Relaxed structures from a DFT study of randomly placed interstitial C atoms in Cu (Fm-3m); 12.0 per 100 lattice sites

They can include metastable forms, forms that only their symmetry keeps from distorting, and reference structures, such as a clean host or a free molecule. Many lattices were held, and may come from another functional. Learned potentials proposed many of the starting structures, and made any amorphous part.

A periodic cell (25 C and 208 Cu atoms), relaxed in PBEsol with the lattice free:
233
Lattice="3.6625 -9.1432 9.2325 3.6603 -7.3097 -11.0732 12.8531 5.5012 0.0014" pbc="T T T"
Cu 7.335 -5.455 -9.38
Cu 5.565 -7.335 -9.268
Cu 9.171 -3.667 -9.271
Cu 14.654 -1.939 -9.258
Cu 10.981 -5.503 -9.247
Cu 12.772 -3.683 -9.22
Cu 16.508 -3.683 -9.162
Cu 5.537 -9.23 -7.514
Cu 11.003 -7.361 -7.499
C 7.435 -5.541 -7.474
Cu 12.797 -5.53 -7.453
Cu 12.682 -1.89 -7.489
Cu 7.368 -7.47 -7.43
Cu 3.717 -7.422 -7.421
C 3.698 -5.491 -7.387
Cu 5.556 -5.505 -7.433
Cu 9.313 -5.518 -7.439
Cu 16.503 -5.505 -7.375
Cu 10.945 -3.69 -7.441
Cu 14.646 -3.7 -7.439
Cu 7.364 -3.598 -7.443
Cu 14.616 0.03 -7.404
Cu 5.516 -11.124 -5.552
Cu 9.206 -11.012 -5.551
Cu 7.482 -9.257 -5.567
Cu 10.981 -9.283 -5.567
C 5.588 -9.195 -5.612
Cu 9.102 -7.388 -5.565
C 11.009 -7.383 -5.572
Cu 12.909 -7.373 -5.581
Cu 14.643 -5.681 -5.557
Cu 7.359 -5.52 -5.571
Cu 10.985 -5.478 -5.571
Cu 12.725 -3.763 -5.589
Cu 9.151 -3.744 -5.563
Cu 7.515 -1.872 -5.579
Cu 10.737 -1.906 -5.593
Cu 5.54 -7.269 -5.502
Cu 16.472 -7.313 -5.548
C 14.67 -3.822 -5.481
Cu 5.535 -3.72 -5.503
Cu 16.549 -3.683 -5.534
Cu 1.825 -3.63 -5.479
C 12.681 -1.812 -5.53
Cu 12.683 0.164 -5.454
Cu 3.769 -5.505 -5.421
Cu 14.727 -1.905 -5.425
C 14.663 -0.006 -5.381
Cu 9.195 -12.783 -3.702
Cu 7.417 -10.999 -3.695
Cu 10.897 -10.993 -3.67
C 12.803 -10.942 -3.7
Cu 14.713 -10.871 -3.676
Cu 5.536 -9.193 -3.709
Cu 9.204 -9.177 -3.685
Cu 16.526 -9.116 -3.709
Cu 12.803 -9.033 -3.686
Cu 7.384 -7.45 -3.684
Cu 14.692 -7.338 -3.69
Cu 18.373 -7.267 -3.719
C 7.327 -5.526 -3.687
Cu 9.241 -5.546 -3.655
Cu 12.852 -5.532 -3.678
Cu 16.493 -5.532 -3.693
Cu 10.98 -3.847 -3.656
Cu 7.071 -0.025 -3.68
C 8.938 -0.019 -3.7
Cu 3.69 -7.322 -3.586
Cu 11.007 -7.3 -3.634
Cu 5.411 -5.459 -3.599
Cu 3.686 -3.634 -3.587
Cu 7.303 -3.598 -3.625
C 11.08 -1.973 -3.596
Cu 5.441 -1.861 -3.56
Cu 9.094 -1.943 -3.577
Cu 12.992 -1.798 -3.556
Cu 10.965 -0.05 -3.578
Cu 13.072 1.879 -3.552
Cu 14.685 -3.713 -3.546
Cu 14.821 0.043 -3.478
Cu 18.379 -9.032 -2.017
Cu 7.42 -16.306 -1.871
Cu 9.23 -14.577 -1.917
Cu 7.401 -12.763 -1.906
Cu 11.001 -12.797 -1.864
Cu 5.532 -11.066 -1.906
Cu 7.469 -9.181 -1.854
Cu 10.953 -9.138 -1.853
Cu 14.649 -9.123 -1.902
Cu 12.833 -7.288 -1.923
Cu 16.515 -7.3 -1.924
Cu 14.686 -5.491 -1.853
Cu 12.963 3.761 -1.916
Cu 14.662 -12.815 -1.816
Cu 9.188 -10.986 -1.845
Cu 12.807 -10.999 -1.782
Cu 16.45 -10.949 -1.847
C 5.545 -9.146 -1.82
Cu 9.197 -7.34 -1.837
Cu 5.494 -7.23 -1.798
Cu 3.689 -5.454 -1.752
Cu 7.312 -5.478 -1.797
Cu 10.997 -5.501 -1.816
Cu 9.159 -3.673 -1.76
Cu 12.831 -3.697 -1.829
Cu 5.461 -3.621 -1.766
Cu 16.465 -3.642 -1.812
Cu 3.692 -1.8 -1.756
Cu 7.27 -1.826 -1.765
Cu 14.727 -1.828 -1.774
Cu 5.456 0.009 -1.771
Cu 12.917 0.009 -1.839
Cu 1.932 -3.598 -1.744
Cu 10.997 -1.888 -1.674
Cu 9.065 -0.052 -1.711
C 9.102 1.934 -1.679
Cu 11.07 1.902 -1.74
Cu 16.41 -9.162 -0.152
C 18.376 -9.172 -0.153
Cu 7.481 -14.572 -0.124
Cu 9.211 -12.732 -0.064
Cu 14.598 -11.001 -0.066
Cu 12.758 -9.207 -0.067
Cu 14.749 -7.285 -0.133
Cu 18.381 -7.223 -0.074
Cu 16.568 -5.442 -0.092
Cu 14.668 -3.635 -0.072
Cu 7.375 -10.95 -0.029
Cu 10.989 -10.972 -0.042
Cu 9.193 -9.165 -0.014
Cu 7.401 -7.409 0.034
Cu 3.678 -7.292 0.011
Cu 10.905 -7.307 -0.009
C 12.839 -7.282 -0.007
Cu 9.23 -5.469 0.022
Cu 12.772 -5.357 -0.015
Cu 7.307 -3.56 0.042
Cu 5.49 -1.812 0.031
Cu 3.692 0.012 0.003
Cu 14.795 0.019 0.031
Cu 5.506 1.822 0.004
Cu 12.855 1.84 0.042
C 12.802 3.746 -0.01
Cu 5.564 -9.112 0.082
Cu 5.393 -5.464 0.063
C 7.304 -5.488 0.09
Cu 10.97 -3.668 0.064
Cu 3.696 -3.625 0.051
Cu 12.831 -1.972 0.056
Cu 9.139 -1.85 0.067
Cu 1.914 -1.796 0.052
C 12.861 -0.065 0.071
Cu 7.275 -0.03 0.081
Cu 10.932 -0.044 0.067
Cu 10.879 3.631 0.068
Cu 9.151 1.764 0.191
Cu 14.659 -5.462 1.58
Cu 5.55 -10.956 1.746
Cu 12.783 -10.982 1.741
Cu 16.494 -7.155 1.712
Cu 16.48 -3.588 1.672
Cu 7.413 -12.699 1.782
Cu 9.226 -10.93 1.776
Cu 7.378 -9.114 1.84
Cu 10.971 -9.117 1.814
Cu 14.418 -9.105 1.772
C 16.3 -9.051 1.796
Cu 9.179 -7.301 1.849
Cu 3.679 -5.438 1.843
Cu 1.86 -3.675 1.839
Cu 3.711 -1.875 1.82
Cu 7.319 -1.834 1.84
Cu 14.688 -1.766 1.813
Cu 5.493 -0.034 1.823
Cu 5.542 -7.279 1.865
Cu 12.694 -7.246 1.903
Cu 10.92 -5.438 1.862
Cu 5.518 -3.647 1.867
Cu 9.157 -3.63 1.872
Cu 12.828 -3.64 1.869
Cu 10.983 -1.854 1.874
Cu 9.159 -0.055 1.866
Cu 10.984 1.796 1.913
Cu 7.36 -5.469 1.979
Cu 12.838 0.009 1.977
C 14.489 -5.385 3.458
Cu 12.72 -9.083 3.614
Cu 14.574 -7.305 3.584
Cu 16.453 -5.432 3.562
Cu 3.717 -3.715 3.649
C 16.628 -3.408 3.567
Cu 5.536 -1.909 3.647
Cu 9.16 -1.85 3.645
C 5.521 -10.898 3.695
Cu 7.402 -10.945 3.689
C 9.293 -10.937 3.733
Cu 9.133 -9.013 3.667
Cu 10.901 -7.253 3.714
Cu 7.416 -7.207 3.733
Cu 3.725 -7.04 3.696
Cu 5.568 -5.432 3.713
Cu 9.192 -5.446 3.705
Cu 12.614 -5.419 3.69
Cu 7.365 -3.668 3.678
Cu 10.947 -3.598 3.666
Cu 14.647 -3.433 3.682
Cu 12.79 -1.778 3.68
Cu 10.989 -0.032 3.672
Cu 14.677 0.061 3.657
Cu 5.693 -8.943 3.753
Cu 9.186 -3.624 5.448
C 14.857 -7.305 5.536
Cu 12.759 -7.198 5.542
Cu 7.37 -5.439 5.532
Cu 10.929 -5.421 5.547
Cu 14.683 -5.386 5.537
Cu 12.725 -3.576 5.51
Cu 11.011 -1.789 5.509
Cu 14.685 -1.574 5.518
Cu 5.619 -10.905 5.638
Cu 7.414 -9.08 5.61
Cu 3.773 -8.99 5.562
Cu 9.124 -7.258 5.569
Cu 5.614 -7.219 5.591
Cu 3.747 -5.432 5.564
C 14.646 -3.454 5.708
Cu 5.593 -9.079 7.384
Cu 7.37 -7.29 7.404
Cu 10.86 -7.33 7.407
Cu 3.73 -7.235 7.364
Cu 9.157 -5.547 7.402
Cu 12.77 -5.316 7.399
Cu 14.72 -3.67 7.569

A periodic cell (25 C and 208 Cu atoms), relaxed in PBEsol with the lattice free:
233
Lattice="3.6848 -7.3519 -10.9866 -11.0556 3.6713 -7.3218 7.367 11.0158 -3.6549" pbc="T T T"
Cu -1.789 3.573 -20.205
C -1.863 5.498 -20.17
Cu 0.073 5.492 -20.17
Cu -3.596 3.601 -18.516
Cu -5.655 -1.87 -18.352
Cu -3.761 0.032 -18.381
Cu -1.842 1.807 -18.39
Cu 1.831 5.433 -18.358
Cu 0.034 3.658 -18.347
Cu -1.788 5.497 -18.269
Cu 0.047 7.267 -18.345
Cu -5.655 -0.036 -16.645
Cu -1.958 -0.016 -16.592
Cu 3.672 1.911 -16.555
C -3.735 3.609 -16.597
Cu -1.76 3.675 -16.575
Cu -5.558 -3.737 -16.519
Cu -3.633 -1.958 -16.453
Cu -7.407 -1.884 -16.516
C -0.077 -0.035 -16.475
Cu 1.813 0.016 -16.499
Cu -3.767 1.692 -16.55
Cu 0.039 1.901 -16.549
Cu 5.446 3.645 -16.531
Cu 1.871 3.685 -16.537
Cu 3.663 5.427 -16.516
Cu -3.725 5.491 -16.474
Cu 0.071 5.469 -16.509
Cu -1.77 7.241 -16.498
Cu 1.889 7.221 -16.498
Cu 0.151 9.012 -16.506
C -1.771 9.188 -16.456
C -5.542 -0.008 -14.753
Cu -7.498 0.077 -14.81
Cu -3.706 -3.938 -14.703
Cu 0.047 -3.707 -14.683
Cu -5.507 -1.992 -14.713
Cu 1.841 -1.895 -14.651
Cu -1.608 -1.833 -14.673
Cu 1.869 1.821 -14.659
Cu 5.495 1.826 -14.674
Cu 0.155 3.636 -14.702
Cu 3.655 3.643 -14.748
Cu 5.519 5.411 -14.714
Cu 1.876 5.466 -14.664
Cu 0.086 7.257 -14.712
Cu -3.512 -0.142 -14.572
Cu 3.662 -0.04 -14.597
C -3.71 1.747 -14.572
Cu -1.732 1.743 -14.619
Cu -5.671 1.963 -14.608
Cu -3.766 3.736 -14.575
C -1.74 3.707 -14.61
Cu 7.378 3.695 -14.59
Cu -1.835 5.61 -14.578
Cu 3.634 7.259 -14.625
Cu -3.793 7.355 -14.629
Cu 1.876 9.032 -14.57
C -3.486 -2.081 -14.538
Cu 0.088 -0.011 -14.546
Cu -1.831 9.194 -14.538
Cu -1.837 -3.716 -12.975
Cu 0.044 -5.411 -12.873
Cu 1.877 -3.677 -12.861
Cu 3.63 -1.865 -12.863
C -7.403 -0.032 -12.866
Cu 5.514 -0.044 -12.946
Cu 7.272 1.835 -12.866
Cu 5.594 3.702 -12.865
Cu 9.216 3.756 -12.85
Cu 7.379 5.548 -12.863
Cu 0.09 -1.879 -12.829
Cu -5.411 -0.072 -12.792
Cu -1.721 -0.016 -12.762
Cu 1.851 -0.032 -12.813
Cu 3.652 1.732 -12.837
Cu 0.062 1.839 -12.797
Cu -7.497 1.968 -12.848
C 3.694 3.649 -12.825
Cu 1.78 3.653 -12.8
Cu 0.027 5.404 -12.8
Cu 3.681 5.564 -12.781
Cu -5.665 7.327 -12.776
C 0.028 7.326 -12.79
Cu 1.931 7.316 -12.756
Cu 5.501 7.311 -12.756
Cu -1.86 7.382 -12.753
Cu -3.673 9.276 -12.754
Cu -3.649 1.917 -12.667
Cu -5.572 3.739 -12.746
Cu -1.802 3.668 -12.7
Cu -3.722 5.424 -12.721
C -3.763 7.353 -12.723
Cu 3.708 9.151 -12.733
Cu -0.022 9.26 -12.704
Cu -1.874 11.049 -12.736
Cu -3.62 -1.917 -12.644
Cu 0.105 -3.697 -11.067
Cu 3.627 -3.691 -11.052
Cu 5.447 -1.898 -11.073
Cu 0.088 -0.017 -11.063
Cu 7.349 3.713 -11.129
Cu 9.203 5.504 -11.069
Cu 7.328 7.33 -11.067
Cu 1.888 -5.5 -11.029
C -1.813 -3.69 -11.046
Cu 1.867 -1.882 -11.007
Cu -1.777 -1.778 -10.968
Cu -3.493 0.029 -10.956
Cu 3.581 -0.019 -11.023
C 5.489 0.049 -11.046
Cu -1.755 1.833 -11.018
Cu 1.847 1.85 -10.977
Cu 5.455 1.968 -11
Cu 0.058 3.661 -10.963
Cu -7.401 3.873 -11.018
Cu -1.811 5.513 -11.023
Cu 1.832 5.51 -10.957
Cu 5.469 5.509 -10.99
Cu 3.661 7.346 -10.973
Cu -5.532 9.137 -10.953
Cu -3.653 11.039 -10.974
Cu -7.387 -0.002 -10.859
Cu -9.335 1.918 -10.917
Cu -5.472 1.908 -10.9
C -7.431 2.005 -10.879
Cu -3.68 3.685 -10.9
Cu 3.608 3.709 -10.904
Cu -5.541 5.533 -10.938
Cu 0.048 7.378 -10.854
Cu 1.863 9.182 -10.911
Cu -1.845 9.252 -10.936
Cu -0.019 11.027 -10.925
Cu -1.848 12.837 -10.947
C -5.37 -0.077 -10.828
Cu -3.715 7.359 -10.818
Cu 1.827 -3.708 -9.237
Cu -0.007 -2.002 -9.192
Cu 3.631 -1.818 -9.219
Cu 1.987 0.062 -9.152
C 7.254 3.684 -9.228
Cu -7.41 5.536 -9.246
Cu -5.567 7.344 -9.15
Cu 5.306 7.316 -9.157
Cu 1.882 7.364 -9.163
Cu -1.82 7.519 -9.153
Cu -3.685 9.212 -9.159
Cu 3.674 9.198 -9.164
Cu 0.019 9.254 -9.154
Cu -1.851 11.003 -9.166
Cu 1.84 11.017 -9.18
Cu -0.016 12.775 -9.17
C 0.105 -0.123 -9.135
Cu 5.345 0.094 -9.089
C -1.907 1.847 -9.099
Cu 0.083 1.871 -9.127
Cu 3.623 1.914 -9.116
Cu -9.241 3.684 -9.132
Cu -5.55 3.691 -9.117
Cu -1.763 3.72 -9.104
Cu 1.845 3.688 -9.112
Cu 5.336 3.724 -9.111
Cu -3.74 5.491 -9.127
Cu 0.134 5.51 -9.127
Cu 3.576 5.509 -9.134
C -1.801 5.627 -9.113
Cu 7.226 5.595 -9.12
C 7.169 7.544 -9.129
Cu -1.858 -0.102 -9.047
Cu -7.389 1.825 -8.987
Cu -3.8 1.834 -9.032
Cu -5.509 -0.035 -8.94
Cu 0.036 7.393 -7.46
Cu 1.803 -1.746 -7.421
C -7.406 5.461 -7.353
Cu 3.625 7.348 -7.411
Cu -3.692 7.366 -7.432
Cu 1.831 9.217 -7.402
Cu 5.54 9.216 -7.353
Cu -1.834 9.259 -7.372
Cu -0.001 11.045 -7.371
Cu 3.676 11.03 -7.449
Cu 1.855 12.796 -7.38
Cu -1.854 -1.856 -7.257
Cu 3.627 0.096 -7.264
Cu 1.841 1.879 -7.282
Cu 5.428 1.851 -7.257
Cu -7.377 3.551 -7.275
Cu -3.696 3.646 -7.295
Cu 0.046 3.651 -7.263
Cu 3.61 3.668 -7.294
Cu -5.468 5.461 -7.336
Cu 1.824 5.474 -7.294
Cu 5.417 5.535 -7.265
Cu -3.677 -0.027 -7.234
Cu 0.018 0.073 -7.222
Cu -5.539 1.829 -7.244
Cu -1.833 1.845 -7.186
Cu -1.792 5.468 -7.205
Cu 7.351 7.393 -7.205
Cu 1.741 -3.495 -5.569
Cu 0.011 -1.608 -5.453
Cu -1.842 0.043 -5.458
Cu 1.808 0.122 -5.473
Cu -3.673 1.843 -5.498
Cu 3.63 1.904 -5.478
Cu -5.478 3.595 -5.463
Cu -1.823 3.625 -5.451
Cu 1.805 3.628 -5.469
Cu -3.637 5.39 -5.529
C -0.005 7.331 -5.54
Cu 1.867 7.325 -5.494
C 3.77 7.257 -5.505
Cu 3.704 9.168 -5.533
Cu 7.383 9.225 -5.464
Cu 5.613 11.036 -5.522
C 3.68 11.06 -5.52
Cu -0.011 1.857 -5.439
Cu 0.004 5.393 -5.449
Cu 3.626 5.359 -5.449
Cu 5.653 7.356 -5.442
Cu 5.555 9.223 -3.765
Cu -1.834 1.853 -3.674
Cu 3.628 3.635 -3.65
Cu -0.005 0.078 -3.63
Cu 1.792 1.875 -3.643
Cu -0.013 3.645 -3.646
Cu 1.811 5.432 -3.644
Cu 3.698 7.302 -3.581
Cu -0.015 1.841 -1.856
Cu 1.772 3.671 -1.856
Cu 3.671 5.432 -1.896
Cu 0.009 0.008 -0.031

A periodic cell (25 C and 208 Cu atoms), relaxed in PBEsol with the lattice free:
233
Lattice="-0.0038 7.3726 11.0013 -0.0043 -11.021 7.3088 14.7269 0.0016 -0.0061" pbc="T T T"
Cu 7.309 -0.002 0.039
Cu 11.162 0.01 0.016
Cu 14.672 -0.008 0.004
Cu 14.687 -1.824 1.71
Cu 11.107 -1.85 1.831
Cu 7.261 -1.807 1.822
Cu 5.518 0.003 1.84
Cu 12.878 0.016 1.836
C 9.167 -1.968 1.929
Cu 3.672 -1.804 1.894
Cu 1.798 -0.019 1.864
Cu 9.2 0.012 1.93
Cu 7.389 -3.701 3.475
Cu 1.783 -5.474 3.645
Cu 14.648 -3.753 3.631
Cu 11.075 -3.692 3.626
C 0.004 -1.828 3.609
Cu 5.493 -1.772 3.632
Cu 12.798 -1.829 3.639
Cu 14.718 0.107 3.64
Cu 5.505 1.807 3.644
Cu 12.898 1.822 3.63
Cu 3.655 -3.625 3.668
Cu 1.924 -1.787 3.661
Cu 3.683 0.015 3.679
Cu 7.328 0.021 3.659
Cu 11.063 -0.008 3.674
Cu 1.832 1.829 3.671
Cu 9.208 1.76 3.67
Cu 5.469 -5.456 3.805
Cu 9.214 -1.813 3.812
Cu 1.799 -3.649 5.334
C 7.411 -7.408 5.448
Cu 1.748 -7.31 5.372
Cu 7.474 -5.502 5.419
Cu 14.62 -5.517 5.444
Cu 5.523 -3.573 5.427
C 7.517 -3.599 5.367
Cu 3.703 -1.762 5.445
Cu 1.86 0.051 5.45
Cu 0.029 1.849 5.442
Cu 3.673 1.799 5.437
Cu 7.324 1.801 5.39
Cu 11.066 1.799 5.429
Cu 1.823 3.631 5.44
Cu 12.862 -7.352 5.495
Cu 5.475 -7.319 5.504
Cu 9.348 -7.32 5.489
Cu 11.112 -5.519 5.473
Cu 3.662 -5.439 5.514
Cu 9.405 -3.721 5.481
Cu 12.808 -3.71 5.461
Cu 11.062 -1.856 5.471
Cu 14.631 -1.791 5.487
Cu 7.355 -1.71 5.496
Cu 5.51 0.001 5.466
Cu 9.21 0.006 5.501
Cu 12.884 0.035 5.48
Cu 5.504 3.649 5.459
Cu 9.09 3.695 5.569
Cu 1.807 -5.506 7.233
C 1.85 -3.618 7.24
C 9.229 -10.935 7.311
Cu 1.755 -9.321 7.328
C 3.751 -9.328 7.345
Cu 12.876 -9.205 7.332
Cu 9.266 -9.049 7.325
C 1.724 -7.383 7.303
Cu 14.555 -7.378 7.29
Cu 3.711 -7.343 7.313
Cu 11.112 -7.339 7.301
Cu 5.565 -5.578 7.307
Cu 9.294 -5.511 7.324
Cu 12.827 -5.522 7.3
Cu 11.036 -3.697 7.331
Cu 14.595 -3.701 7.284
Cu 3.714 -3.539 7.323
Cu 9.234 -1.859 7.312
Cu 12.733 -1.896 7.31
Cu 1.879 -1.677 7.281
Cu 5.536 -1.724 7.347
Cu 11.027 -0.172 7.287
Cu 7.391 -0.064 7.338
Cu 3.693 0.029 7.276
Cu 0.084 0.209 7.321
Cu 1.916 1.831 7.265
Cu 5.424 1.832 7.261
C 7.312 1.852 7.322
Cu 0.19 3.587 7.31
Cu 3.669 3.55 7.267
Cu 5.646 -9.165 7.367
Cu 7.402 -7.334 7.387
C 5.588 -3.658 7.404
Cu 7.524 -3.696 7.363
C 14.612 -1.65 7.379
C 11.087 1.692 7.401
Cu 9.202 1.835 7.395
Cu 13.006 1.828 7.358
Cu 11.038 3.725 7.442
Cu 7.337 3.759 7.377
C 13.056 3.799 7.426
Cu 9.274 -7.291 9.031
Cu 3.717 -5.506 8.99
Cu 3.713 1.835 9.018
Cu 11.078 -9.211 9.137
Cu 14.686 -9.195 9.144
Cu 5.542 -7.358 9.145
Cu 12.86 -7.387 9.113
Cu 14.644 -5.661 9.135
Cu 11.064 -5.501 9.12
Cu 11.016 -1.854 9.144
Cu 7.416 -1.825 9.143
Cu 5.567 0.005 9.132
Cu 1.836 0.055 9.104
Cu 3.654 -9.261 9.244
Cu 7.368 -9.166 9.191
Cu 1.803 -7.373 9.232
Cu 7.396 -5.517 9.157
Cu 1.889 -3.699 9.214
Cu 9.253 -3.672 9.153
Cu 12.752 -3.694 9.165
Cu 3.717 -1.769 9.168
Cu 9.224 -0.048 9.156
Cu 12.848 0.018 9.155
Cu 0.004 1.894 9.215
Cu 1.829 3.674 9.182
Cu 5.509 3.702 9.209
Cu 9.206 3.699 9.225
Cu 7.336 5.501 9.205
Cu 11.084 5.538 9.223
Cu 14.704 5.515 9.216
C 14.658 -3.762 9.296
Cu 5.593 -3.645 9.295
Cu 14.631 -1.775 9.302
Cu 7.386 1.852 9.254
Cu 11.053 1.859 9.299
Cu 12.883 3.716 9.323
Cu 3.622 5.515 9.257
Cu 11.135 -7.354 10.849
C 9.141 -7.349 10.918
C 3.607 -5.529 10.876
Cu 9.202 -5.421 10.937
Cu 7.405 -3.655 10.949
Cu 11.051 -3.66 10.94
Cu 5.568 -1.795 10.942
Cu 9.205 -1.85 10.913
Cu 3.73 0.019 10.918
Cu 7.401 -0.032 10.926
Cu 11.056 -0.04 10.904
Cu 5.585 1.853 10.945
C 3.659 2.018 10.883
Cu 3.687 -7.459 10.95
Cu 14.697 -7.392 10.956
Cu 7.237 -7.343 10.969
Cu 1.68 -5.527 11.013
Cu 5.559 -5.508 10.968
Cu 12.892 -5.49 10.972
Cu 3.698 -3.606 10.977
Cu 1.847 -1.928 11.003
Cu 12.826 -1.83 11.013
C 1.757 -0.038 11.028
Cu 14.586 0.065 11.008
Cu 9.231 1.813 10.954
Cu 12.885 1.874 11.012
Cu 7.359 3.701 10.98
Cu 11.066 3.696 11.012
Cu 14.696 3.712 11.024
Cu 1.739 5.535 11.01
Cu 5.501 5.54 11.024
Cu 9.206 5.478 10.96
Cu 12.882 5.557 11.014
Cu 3.589 7.182 11.026
Cu 1.725 1.947 11.074
Cu 3.599 3.896 11.079
Cu 14.695 -3.64 11.167
Cu 9.203 -3.641 12.645
Cu 12.978 -7.315 12.744
Cu 5.567 -3.629 12.699
Cu 3.698 -1.789 12.665
Cu 7.388 -1.803 12.736
Cu 9.141 -0.019 12.746
Cu 7.485 1.823 12.72
C 11.027 -7.229 12.767
Cu 3.619 -5.552 12.779
Cu 7.33 -5.509 12.775
Cu 14.694 -5.507 12.84
Cu 11.071 -5.33 12.822
Cu 1.766 -3.66 12.846
Cu 12.909 -3.634 12.83
Cu 11.054 -1.936 12.802
Cu 14.678 -1.79 12.833
Cu 5.585 -0.032 12.754
C 11.042 -0.019 12.834
Cu 12.95 0.013 12.848
Cu 11.103 1.906 12.799
Cu 9.249 3.538 12.75
Cu 12.87 3.695 12.794
Cu 5.497 3.813 12.831
C 5.598 1.891 12.928
Cu 14.67 1.875 12.852
Cu 3.621 1.956 12.868
Cu 1.774 3.752 12.888
Cu 1.784 0.036 12.954
C 9.333 -3.641 14.534
Cu 7.391 0.04 14.531
Cu 5.538 -5.588 14.648
Cu 7.421 -3.682 14.566
Cu 3.556 -3.636 14.628
C 5.558 -3.636 14.647
C 3.532 -1.675 14.551
Cu 5.545 -1.692 14.616
Cu 9.246 -1.715 14.636
Cu 9.292 1.834 14.598
Cu 12.874 1.866 14.644
C 3.558 -5.59 14.676
Cu 9.186 -5.569 14.684
Cu 1.662 -5.467 14.684
Cu 12.915 -5.348 14.713
Cu 11.22 -3.597 14.688
Cu 14.654 -3.623 14.651
Cu 1.634 -1.836 14.678
Cu 12.936 -1.799 14.677
Cu 11.104 0.015 14.743
Cu 14.658 0.051 14.66
Cu 3.654 0.209 14.693
Cu 9.276 -3.68 16.441
Cu 1.703 -3.681 16.494
Cu 12.923 -3.622 16.516
Cu 7.389 -1.935 16.461
Cu 3.622 -1.808 16.46
Cu 11.117 -1.79 16.507
Cu 14.653 -1.815 16.5
Cu 5.518 -3.677 16.579
